Relaxed point defects in InGa3O6 (P-1)

Each is one defect in a periodic cell, named by the atoms that it adds and removes. Nearby atoms may have rearranged, and its site needn't be the most stable one. Unless it was free, the lattice is the bulk crystal's, which may come from another functional.

One interstitial As atom (AsGa24In8O48, charge -3), loosely relaxed in r2SCAN:
81
Lattice="-1.5567 7.6273 5.7472 7.8811 6.3026 0.0064 -7.8362 4.9696 -5.7348" pbc="T T T"
Ga -3.14 7.072 -4.761
In -6.242 7.209 -4.567
O -1.602 11.606 -4.482
O -6.286 5.124 -4.212
Ga -2.987 10.402 -3.971
Ga -0.054 10.59 -4.046
O -2.078 6.198 -3.461
O -7.977 7.5 -3.426
O -4.491 7.558 -3.435
As -1.168 8.655 -3.34
O -1.743 3.657 -2.291
O -6.316 10.052 -2.278
O 3.304 10.096 -2.285
O -3.047 10.469 -2.099
O -0.126 11.075 -2.089
O -4.772 12.598 -1.842
Ga 1.59 7.031 -1.725
Ga -1.568 7.056 -1.716
Ga 4.667 7.129 -1.701
Ga 0.01 13.129 -1.7
Ga -3.135 13.399 -1.747
Ga -4.54 7.141 -1.638
O 0.02 6.126 -1.377
O 3.16 6.078 -1.363
O 1.775 12.577 -1.403
In 0.006 4.04 -1.174
O -3.09 6.105 -1.094
Ga -7.827 10.336 -1.126
In 1.612 10.473 -1.082
Ga -3.122 4.12 -1.037
O -1.675 12.633 -0.974
Ga -1.578 10.62 -0.864
In -4.747 10.675 -0.891
O 1.526 8.386 -0.433
O 4.765 8.462 -0.409
O 0.121 14.626 -0.437
O -3.296 14.679 -0.403
O -0.045 2.024 -0.338
O -4.68 8.463 -0.335
O -1.478 8.464 -0.265
O -1.366 17.136 0.052
O 4.579 4.226 0.306
O -1.594 4.173 0.369
O 1.608 4.275 0.39
O -6.466 10.353 0.389
O -0.009 10.503 0.443
O 3.273 10.566 0.368
O -2.983 10.649 0.509
O -4.913 12.439 0.783
Ga -0.033 8.541 1.041
Ga 6.311 8.537 1.036
In -1.482 14.655 0.992
Ga 1.617 14.76 0.984
In 3.177 8.476 1.112
In -3.08 8.591 1.191
O 3.23 6.4 1.43
O 0.039 6.584 1.376
O 1.654 12.812 1.351
Ga -1.483 5.527 1.641
O -3.066 6.481 1.579
Ga 1.6 5.601 1.704
Ga -6.335 11.711 1.659
Ga 3.221 11.883 1.685
O -1.402 12.663 1.719
Ga 0.167 11.768 1.778
Ga -3.229 12.07 1.76
O 1.439 8.994 2.179
O -4.851 8.885 2.265
O 4.888 8.964 2.256
O 0.254 15.089 2.276
O -1.384 8.925 2.41
O 3.051 11.337 3.419
O 6.456 11.293 3.378
O 0.241 11.283 3.542
Ga 1.503 8.571 3.97
Ga -1.509 8.288 4.13
O 4.697 13.83 4.19
O 0.111 7.425 4.327
In 4.749 11.751 4.626
Ga 1.637 11.772 4.747
O 1.626 9.769 5.382

One interstitial As atom (AsGa24In8O48, charge -1), loosely relaxed in r2SCAN:
81
Lattice="-1.5567 7.6273 5.7472 7.8811 6.3026 0.0064 -7.8362 4.9696 -5.7348" pbc="T T T"
In -6.318 6.837 -4.933
O -1.528 11.489 -4.414
Ga -3.064 10.461 -4.09
Ga -0.049 10.445 -4.001
O -6.273 4.918 -3.919
O -1.602 7.48 -3.562
O -7.933 7.457 -3.508
As -4.621 7.625 -3.331
O -5.444 9.146 -2.885
O -1.644 3.691 -2.342
O -0.155 9.829 -2.284
O -2.91 10.051 -2.297
O 3.39 9.973 -2.22
O -6.56 11.134 -2.2
Ga -1.603 7.113 -1.767
Ga 1.644 6.956 -1.701
Ga 4.665 7.079 -1.657
Ga -2.957 13.24 -1.7
Ga 0.099 13.385 -1.727
O -0.007 6.171 -1.65
O 3.187 5.996 -1.387
O -1.401 12.31 -1.354
O -4.539 12.437 -1.392
Ga -4.66 6.756 -1.251
O -2.984 5.952 -1.198
In -4.721 10.328 -1.205
In 1.582 10.256 -1.188
O 1.523 12.334 -1.185
In 0.022 4.147 -1.108
Ga -3.049 4.012 -1.027
Ga -1.52 10.351 -1.015
Ga -7.844 10.551 -0.947
O 0.183 14.793 -0.469
O -0.208 2.088 -0.407
O 1.559 8.264 -0.375
O -1.524 8.372 -0.388
O 4.801 8.407 -0.354
O -3.035 14.621 -0.436
O -4.761 8.289 -0.198
O 1.679 4.25 0.238
O 4.733 4.207 0.27
O -3.045 10.553 0.348
O -1.623 4.143 0.409
O -0.032 10.372 0.39
O -6.285 10.466 0.4
O 3.223 10.569 0.353
O -1.466 16.849 0.35
Ga -4.543 14.781 0.784
Ga 0.034 8.407 1.001
In 3.181 8.528 1.144
Ga 6.301 8.509 1.079
In -1.423 14.779 1.077
Ga 1.635 14.827 1.094
O 0.03 6.437 1.152
In -3.104 8.539 1.175
O 3.217 6.451 1.439
O -1.488 12.7 1.424
O -4.712 12.85 1.382
O 1.573 12.868 1.432
O -3.129 6.435 1.537
Ga -1.512 5.533 1.643
Ga 0.083 11.742 1.646
Ga 1.617 5.502 1.712
Ga -3.132 11.889 1.66
Ga 3.126 11.87 1.68
Ga -6.173 11.731 1.751
O -1.366 8.749 2.301
O 1.435 8.781 2.265
O -4.823 8.93 2.336
O 4.896 8.898 2.321
O 0.214 15.228 2.318
O -1.354 5.186 3.443
O 0.136 11.3 3.413
O 3.049 11.286 3.392
Ga 1.565 8.115 3.982
Ga -1.599 8.381 4.058
O 4.695 13.793 4.218
In 4.756 11.712 4.531
Ga 1.599 11.622 4.636
O -0.108 7.685 4.877
O 1.768 9.662 5.177

One interstitial As atom (AsGa24In8O48, charge +1), loosely relaxed in r2SCAN:
81
Lattice="-1.5567 7.6273 5.7472 7.8811 6.3026 0.0064 -7.8362 4.9696 -5.7348" pbc="T T T"
In -6.266 7.191 -4.639
O -1.531 11.526 -4.517
O -6.261 5.121 -4.208
Ga -3.075 10.546 -4.235
Ga -0.012 10.546 -4.089
Ga -4.692 4.167 -4.022
O -7.949 7.543 -3.471
O -4.416 7.512 -3.426
O -1.74 7.464 -3.44
As -3.025 8.666 -2.832
O -1.703 3.654 -2.281
O -6.33 10.034 -2.316
O -0.204 10.049 -2.313
O 3.302 9.994 -2.266
O -2.959 10.969 -2.126
Ga 1.633 7.018 -1.681
Ga -3.02 12.999 -1.749
Ga 0.107 13.482 -1.69
O 1.646 12.453 -1.552
O 0.036 6.113 -1.457
Ga -4.609 6.947 -1.535
Ga -1.541 6.99 -1.501
O 3.182 6.042 -1.39
O -4.81 12.566 -1.363
O -3.067 5.955 -1.296
In 0.014 4.027 -1.119
Ga -7.807 10.392 -1.06
In 1.562 10.354 -1.149
O -1.314 12.518 -1.067
Ga -3.128 4.009 -1.034
In -4.719 10.485 -1.009
Ga -1.469 10.579 -0.914
O -0.068 1.997 -0.357
O 1.519 8.33 -0.365
O 4.79 8.406 -0.382
O -3.127 14.505 -0.413
O 0.182 14.8 -0.388
O -4.764 8.354 -0.318
O -1.446 8.44 -0.329
O 4.654 4.112 0.16
O 3.224 10.576 0.32
O -1.501 16.841 0.348
O -1.621 4.136 0.393
O 1.664 4.254 0.358
O -6.34 10.493 0.415
O -0.01 10.496 0.413
O -3.016 10.585 0.428
Ga -4.69 14.58 0.66
Ga 6.304 8.512 1.045
In -1.494 14.775 1.018
Ga -0.005 8.502 1.051
In 3.178 8.558 1.128
Ga 1.594 14.845 1.087
In -3.1 8.531 1.166
O -0.021 6.538 1.334
O 1.568 12.877 1.301
O 3.16 6.464 1.416
O -4.714 12.813 1.38
O -3.106 6.434 1.476
Ga 3.131 11.906 1.621
Ga -1.525 5.487 1.672
Ga 1.55 5.598 1.655
Ga 0.07 11.84 1.705
O -1.538 12.771 1.657
Ga -3.144 11.879 1.755
O 1.432 8.856 2.242
O 4.898 8.812 2.324
O -4.844 8.904 2.283
O -1.403 8.894 2.347
O 0.126 15.19 2.313
O 3.01 11.262 3.317
O 6.49 11.318 3.443
O 0.172 11.328 3.459
Ga 1.453 8.409 3.992
Ga 3.137 14.715 4.049
Ga -1.574 8.304 4.075
O 4.697 13.738 4.176
O -0.014 7.352 4.417
In 4.723 11.624 4.502
Ga 1.628 11.721 4.616
O 1.561 9.723 5.323

One interstitial As atom (AsGa24In8O48, charge +3), loosely relaxed in r2SCAN:
81
Lattice="-1.5567 7.6273 5.7472 7.8811 6.3026 0.0064 -7.8362 4.9696 -5.7348" pbc="T T T"
Ga -3.212 6.961 -4.793
In -6.211 7.265 -4.582
O -1.544 11.694 -4.461
Ga 0.06 10.741 -4.294
O -6.176 5.155 -4.175
O -7.918 7.598 -3.418
O -4.434 7.561 -3.447
As -1.949 9.383 -3.329
O -1.665 7.582 -3.224
O -0.341 9.981 -2.494
O -6.368 10.035 -2.336
O -1.721 3.614 -2.222
O 3.324 9.918 -2.234
O -2.874 9.798 -1.938
Ga -4.639 6.983 -1.697
Ga 0.037 13.385 -1.668
Ga 1.693 7.017 -1.615
Ga -3.081 13.302 -1.629
O 0.086 6.098 -1.484
O -4.698 12.436 -1.464
O 1.608 12.403 -1.535
Ga -1.501 6.962 -1.419
O -3.082 6.023 -1.297
O 3.352 6.179 -1.282
O -1.501 12.366 -1.299
In 0.036 4.029 -1.097
In 1.578 10.332 -1.14
Ga -7.815 10.379 -1.073
In -4.735 10.367 -1.083
Ga -3.134 4.105 -0.979
Ga -1.524 10.534 -0.717
O -4.759 8.297 -0.383
O 0.106 14.716 -0.372
O -0.008 2.03 -0.312
O 4.763 8.337 -0.27
O -1.395 8.407 -0.274
O 1.506 8.354 -0.321
O -3.202 14.596 -0.213
O 4.619 4.281 0.126
O 1.719 4.299 0.321
O 3.24 10.597 0.323
O -1.495 16.873 0.336
O -1.629 4.178 0.401
Ga 4.675 6.133 0.425
O -6.373 10.465 0.368
O 0.011 10.529 0.396
O -3.068 10.596 0.431
Ga 1.578 14.815 1.004
In -3.097 8.491 1.089
Ga 0.007 8.455 1.129
Ga 6.331 8.642 1.145
In -1.472 14.807 1.129
O 0.032 6.517 1.347
In 3.15 8.656 1.264
O 1.6 12.893 1.332
O -4.706 12.765 1.432
O 3.25 6.538 1.533
O -3.08 6.443 1.562
Ga 3.155 11.923 1.63
O -1.549 12.745 1.566
Ga -1.483 5.505 1.712
Ga 1.649 5.609 1.65
Ga -6.226 11.708 1.738
Ga 0.09 11.877 1.708
Ga -3.143 11.837 1.803
O -4.832 9.033 2.121
O 1.397 8.877 2.342
O -1.449 8.885 2.358
O 4.893 9 2.41
O 0.191 15.165 2.359
O 3.022 11.216 3.307
O 6.467 11.318 3.473
O 0.183 11.383 3.451
Ga 3.157 15.017 3.865
Ga 1.5 8.336 4.081
Ga -1.583 8.351 4.103
O 4.598 13.85 4.32
O -0.034 7.356 4.45
In 4.708 11.645 4.489
Ga 1.639 11.617 4.603
O 1.657 9.698 5.354

One interstitial As atom (AsGa24In8O48, charge +5), loosely relaxed in r2SCAN:
81
Lattice="-1.5567 7.6273 5.7472 7.8811 6.3026 0.0064 -7.8362 4.9696 -5.7348" pbc="T T T"
In -6.261 7.191 -4.635
O -1.738 11.558 -4.488
O -6.311 5.117 -4.172
Ga -0.11 10.567 -4.108
Ga -4.809 4.09 -4.028
Ga -3.096 9.122 -3.578
O -4.406 7.7 -3.497
O -1.808 7.671 -3.515
O -7.927 7.553 -3.428
O -0.153 10.014 -2.35
O -6.303 10.113 -2.364
O -1.862 3.563 -2.226
O 3.422 9.893 -2.21
Ga 4.697 8.454 -2.143
O -2.987 10.075 -2.127
Ga -4.693 7.1 -1.705
Ga -1.455 7.176 -1.702
Ga -3.042 13.223 -1.703
Ga 0.044 13.362 -1.657
O 0.046 6.141 -1.555
Ga 1.732 6.986 -1.609
O 1.657 12.419 -1.577
O -4.722 12.494 -1.524
O -3.06 6.233 -1.422
O -1.474 12.341 -1.299
O 3.36 5.991 -1.226
In 0 4.065 -1.089
In 1.544 10.335 -1.11
Ga -7.783 10.379 -1.082
Ga -1.489 10.413 -0.977
In -4.722 10.452 -1.007
Ga -3.142 4.507 -0.84
O -4.79 8.345 -0.373
O -1.431 8.438 -0.368
O 0.105 14.724 -0.388
O -0.137 2.026 -0.321
O 4.726 8.113 -0.303
O 1.601 8.325 -0.312
O -3.181 14.541 -0.318
As 4.733 6.291 0.004
O 1.713 4.257 0.33
O 4.733 4.467 0.316
O 3.247 10.637 0.347
O -1.531 16.855 0.344
O -1.659 4.193 0.37
O -6.383 10.44 0.399
O -3.03 10.536 0.407
O -0.042 10.459 0.416
Ga -4.671 14.39 0.875
In -3.096 8.434 1.041
Ga 1.559 14.768 1.009
Ga -0.032 8.497 1.105
In -1.478 14.85 1.143
Ga 6.341 8.597 1.161
O 0.074 6.537 1.273
O 3.431 6.473 1.333
In 3.129 8.651 1.28
O 1.538 12.837 1.317
O -4.76 12.652 1.423
O -3.093 6.382 1.515
Ga 1.686 5.638 1.608
O -1.593 12.766 1.601
Ga -1.443 5.556 1.691
Ga -3.127 11.79 1.732
Ga 0.021 11.823 1.683
Ga 3.108 11.962 1.732
O -4.83 8.774 2.178
O 1.376 8.889 2.327
O 4.9 8.989 2.346
O -1.51 8.758 2.39
O 0.221 15.161 2.379
O 3.004 11.228 3.416
O 0.109 11.335 3.45
O 6.525 11.336 3.436
Ga 1.466 8.36 4.066
Ga -1.663 8.27 4.152
O 4.482 13.724 4.439
O -0.046 7.373 4.488
In 4.774 11.552 4.489
Ga 1.562 11.613 4.602
O 1.683 9.719 5.389

One interstitial As atom (AsGa24In8O48, charge -2, atomic moments summing to 0.7 μB), loosely relaxed in r2SCAN:
81
Lattice="-1.5567 7.6273 5.7472 7.8811 6.3026 0.0064 -7.8362 4.9696 -5.7348" pbc="T T T"
Ga -3.192 6.979 -4.81
In -6.25 7.205 -4.577
O -1.608 11.596 -4.509
O -6.304 5.113 -4.248
Ga -0.066 10.592 -4.106
Ga -3.01 10.413 -3.983
O -1.868 6.381 -3.558
O -4.489 7.524 -3.451
O -7.983 7.5 -3.437
As -1.257 8.718 -3.21
O -1.738 3.735 -2.31
O -6.328 10.036 -2.288
O 3.288 10.062 -2.268
O -0.134 10.86 -2.153
O -3.044 10.518 -2.106
Ga 1.602 7.025 -1.713
Ga -4.568 7.124 -1.655
Ga 4.679 7.116 -1.699
O -4.772 12.586 -1.706
Ga 0.025 13.23 -1.694
Ga -3.126 13.382 -1.74
Ga -1.56 7.055 -1.627
O 0.028 6.122 -1.393
O 1.727 12.555 -1.445
O 3.17 6.077 -1.349
In 0.008 4.041 -1.164
O -3.1 6.078 -1.188
Ga -7.821 10.333 -1.117
In 1.606 10.457 -1.072
O -1.609 12.613 -1.059
Ga -3.127 4.106 -1.041
In -4.74 10.606 -0.934
Ga -1.581 10.655 -0.849
O 1.525 8.369 -0.415
O 4.781 8.46 -0.419
O -3.247 14.671 -0.388
O 0.137 14.662 -0.424
O -0.056 2.026 -0.341
O -4.682 8.437 -0.342
O -1.483 8.443 -0.227
O -1.369 16.996 0.13
O 4.595 4.199 0.317
O -1.603 4.173 0.371
O 1.613 4.272 0.386
O -6.416 10.387 0.39
O -0.008 10.499 0.438
O 3.273 10.571 0.362
O -3.016 10.688 0.501
Ga 6.296 8.539 1.033
O -4.914 12.575 0.963
In -1.478 14.716 1.038
Ga 1.618 14.771 0.997
Ga -0.029 8.535 1.055
In 3.175 8.48 1.091
In -3.086 8.616 1.198
O 1.662 12.825 1.339
O 0.029 6.574 1.376
O 3.218 6.409 1.455
O -3.065 6.49 1.54
O -1.377 12.677 1.635
Ga -1.493 5.523 1.65
Ga 1.591 5.598 1.695
Ga -6.347 11.713 1.688
Ga 3.225 11.89 1.68
Ga 0.178 11.776 1.768
Ga -3.195 12.13 1.756
O 1.448 8.955 2.193
O -4.852 8.888 2.273
O 4.867 8.945 2.262
O 0.241 15.122 2.285
O -1.386 8.958 2.409
O 3.049 11.334 3.412
O 6.449 11.296 3.392
O 0.237 11.311 3.533
Ga 1.484 8.526 3.973
Ga -1.521 8.311 4.111
O 4.708 13.809 4.191
O 0.069 7.397 4.343
In 4.739 11.733 4.619
Ga 1.641 11.76 4.743
O 1.602 9.76 5.356

One interstitial As atom (AsGa24In8O48, atomic moments summing to 0.7 μB), loosely relaxed in r2SCAN:
81
Lattice="-1.5567 7.6273 5.7472 7.8811 6.3026 0.0064 -7.8362 4.9696 -5.7348" pbc="T T T"
O -3.124 9.121 -5.433
In -6.302 6.91 -4.983
O -1.523 11.5 -4.424
Ga -3.04 10.46 -4.103
O -6.232 5.035 -3.967
Ga -0.004 10.516 -4.014
O -1.713 7.446 -3.566
O -7.872 7.438 -3.534
As -4.516 7.694 -3.218
O -5.538 9.062 -2.834
O -1.652 3.683 -2.352
O -0.13 9.859 -2.31
O -2.939 10.011 -2.308
O 3.367 9.984 -2.221
O -6.538 11.104 -2.198
Ga -1.605 7.102 -1.754
O -0.007 6.174 -1.669
Ga 1.642 6.97 -1.695
Ga 4.66 7.082 -1.659
Ga -2.94 13.229 -1.721
Ga 0.107 13.41 -1.728
O 3.18 6 -1.368
O -1.384 12.302 -1.385
O -4.539 12.458 -1.389
O 1.56 12.358 -1.26
O -2.97 5.928 -1.188
Ga -4.625 6.743 -1.151
In -4.725 10.345 -1.179
In 1.579 10.269 -1.15
In 0.01 4.151 -1.119
Ga -3.054 3.99 -1.031
Ga -1.514 10.344 -1.035
Ga -7.85 10.542 -0.946
O -3.015 14.613 -0.453
O 0.166 14.797 -0.458
O -0.207 2.089 -0.431
O 1.557 8.264 -0.364
O -1.522 8.381 -0.399
O 4.795 8.405 -0.355
O -4.764 8.31 -0.176
O 1.682 4.203 0.264
O -3.04 10.563 0.334
O -1.615 4.138 0.409
O -0.035 10.384 0.388
O -6.302 10.477 0.407
O 3.22 10.567 0.362
O -1.464 16.865 0.375
Ga -4.547 14.684 0.683
Ga 0.034 8.406 0.999
O 0.033 6.427 1.15
In 3.187 8.508 1.148
Ga 6.319 8.514 1.064
In -1.456 14.806 1.11
Ga 1.62 14.83 1.102
In -3.107 8.557 1.191
O -1.495 12.72 1.416
O -4.714 12.848 1.374
O 1.579 12.859 1.408
O -3.139 6.44 1.527
O 3.216 6.416 1.46
Ga -1.521 5.535 1.641
Ga 0.074 11.757 1.647
Ga 1.606 5.489 1.722
Ga -3.126 11.888 1.655
Ga 3.128 11.856 1.704
Ga -6.18 11.741 1.755
O -1.363 8.751 2.294
O 1.439 8.778 2.264
O -4.838 8.94 2.342
O 4.914 8.892 2.307
O 0.199 15.228 2.322
O -1.358 5.181 3.443
O 0.139 11.319 3.42
O 3.049 11.276 3.418
Ga 1.549 8.087 3.964
Ga -1.606 8.372 4.048
O 4.685 13.787 4.218
In 4.762 11.718 4.55
Ga 1.601 11.649 4.634
O -0.115 7.658 4.84
O 1.744 9.641 5.201

One interstitial As atom (AsGa24In8O48, charge +2, atomic moments summing to 0.7 μB), loosely relaxed in r2SCAN:
81
Lattice="-1.5567 7.6273 5.7472 7.8811 6.3026 0.0064 -7.8362 4.9696 -5.7348" pbc="T T T"
In -6.234 7.169 -4.614
O -1.484 11.606 -4.478
O -6.23 5.089 -4.192
Ga -3.1 10.773 -4.2
Ga -0.002 10.567 -4.073
Ga -4.72 4.043 -3.963
O -7.919 7.61 -3.47
O -4.445 7.343 -3.379
O -1.676 7.368 -3.357
As -3.064 8.462 -3.086
O -0.215 10.03 -2.319
O -6.347 10.085 -2.312
O -1.661 3.611 -2.241
O 3.29 9.954 -2.2
O -3.017 10.956 -2.24
Ga -2.969 13.035 -1.838
Ga 1.643 7.054 -1.701
Ga 0.101 13.501 -1.696
O 0.088 6.089 -1.476
Ga -4.629 6.874 -1.479
Ga -1.497 6.935 -1.465
O 1.608 12.443 -1.528
O 3.194 6.111 -1.382
O -3.051 5.947 -1.259
O -4.797 12.692 -1.266
O -1.331 12.493 -1.159
In 0.057 4.026 -1.088
In 1.534 10.369 -1.127
Ga -3.108 4.016 -1.019
Ga -7.818 10.394 -1.047
In -4.72 10.472 -1.044
Ga -1.488 10.574 -0.978
O -4.745 8.349 -0.359
O 1.477 8.344 -0.376
O -1.496 8.418 -0.369
O 4.803 8.426 -0.376
O -3.088 14.515 -0.436
O 0.165 14.786 -0.373
O -0.025 2.007 -0.342
O 4.648 4.369 0.28
O -3.011 10.571 0.345
O 3.211 10.623 0.343
Ga -4.702 13.974 0.255
O -1.599 4.164 0.401
O 1.709 4.259 0.392
O -6.34 10.482 0.379
O -0.047 10.501 0.396
O -1.509 16.843 0.388
Ga -0.037 8.518 1.012
Ga 6.338 8.566 1.032
In -3.107 8.508 1.138
In 3.149 8.614 1.069
In -1.499 14.769 1.06
Ga 1.597 14.823 1.063
O -0.064 6.555 1.328
O 1.587 12.873 1.339
O -3.121 6.432 1.521
O 3.078 6.564 1.476
O -4.687 12.634 1.483
O -1.52 12.733 1.606
Ga -1.546 5.481 1.723
Ga 1.506 5.623 1.651
Ga 0.092 11.814 1.723
Ga 3.132 11.889 1.71
Ga -3.064 11.754 1.784
O 1.408 8.926 2.198
O -4.84 8.956 2.248
O -1.418 8.936 2.323
O 4.88 8.853 2.272
O 0.146 15.23 2.299
O 3.023 11.286 3.435
O 0.216 11.347 3.49
O 6.457 11.325 3.494
Ga 1.378 8.449 3.911
Ga 3.147 14.772 4.021
Ga -1.582 8.345 4.056
O 4.696 13.788 4.18
O -0.029 7.369 4.4
In 4.72 11.703 4.618
Ga 1.636 11.816 4.692
O 1.568 9.728 5.313

One interstitial As atom (AsGa24In8O48, charge +4, atomic moments summing to 0.9 μB), loosely relaxed in r2SCAN:
81
Lattice="-1.5567 7.6273 5.7472 7.8811 6.3026 0.0064 -7.8362 4.9696 -5.7348" pbc="T T T"
O -2.97 9.32 -5.07
In -6.217 7.261 -4.589
O -1.559 11.648 -4.368
O -6.147 5.155 -4.225
Ga 0.085 10.731 -4.174
O -4.431 7.499 -3.483
As -2.024 9.35 -3.521
O -7.92 7.63 -3.426
O -1.705 7.599 -3.322
O -0.194 10.07 -2.392
O -6.37 10.022 -2.346
O -1.755 3.54 -2.241
O -2.928 9.844 -2.174
O 3.332 9.907 -2.205
Ga -4.644 6.993 -1.719
Ga 0.036 13.384 -1.676
Ga 1.705 7.012 -1.597
Ga -3.081 13.313 -1.637
O 0.081 6.099 -1.52
Ga -1.487 6.995 -1.476
O 1.613 12.422 -1.543
O -4.711 12.469 -1.454
O -3.06 6.053 -1.341
O -1.512 12.375 -1.322
O 3.39 6.104 -1.212
In -0.016 4.024 -1.107
Ga -7.799 10.38 -1.064
In -4.738 10.389 -1.104
In 1.589 10.352 -1.106
Ga -3.136 4.164 -1.002
Ga -1.48 10.499 -0.863
O -4.75 8.306 -0.41
O 0.101 14.705 -0.368
O -0.025 2.021 -0.301
O 1.528 8.335 -0.295
O -1.401 8.44 -0.349
O 4.756 8.242 -0.229
O -3.223 14.62 -0.231
O 1.754 4.317 0.294
O -3.04 10.559 0.32
O -1.652 4.172 0.383
Ga 4.632 6.293 0.438
O -6.37 10.437 0.37
O -0.006 10.509 0.385
O 3.258 10.621 0.358
O -1.493 16.875 0.392
Ga -4.785 14.473 0.937
In -3.087 8.469 1.033
Ga 1.582 14.788 0.99
Ga -0.004 8.475 1.117
In -1.456 14.774 1.125
Ga 6.324 8.629 1.168
O 0.01 6.522 1.321
In 3.115 8.688 1.285
O -4.698 12.677 1.408
O 1.589 12.866 1.365
O -1.586 12.721 1.548
Ga 1.625 5.626 1.649
O -3.086 6.434 1.58
O 3.21 6.575 1.572
Ga -1.491 5.494 1.72
Ga 0.054 11.855 1.669
Ga 3.15 11.932 1.696
Ga -6.239 11.667 1.754
Ga -3.135 11.741 1.762
O -4.821 8.98 2.105
O -1.474 8.851 2.344
O 1.367 8.956 2.353
O 4.875 9.029 2.403
O 0.212 15.125 2.374
O 0.105 11.356 3.418
O 6.48 11.32 3.487
O 3.024 11.366 3.471
Ga 3.208 14.999 3.847
Ga -1.565 8.342 4.104
Ga 1.496 8.367 4.077
O -0.014 7.358 4.437
O 4.615 13.833 4.373
Ga 1.515 11.651 4.562
In 4.767 11.669 4.563
O 1.68 9.776 5.33
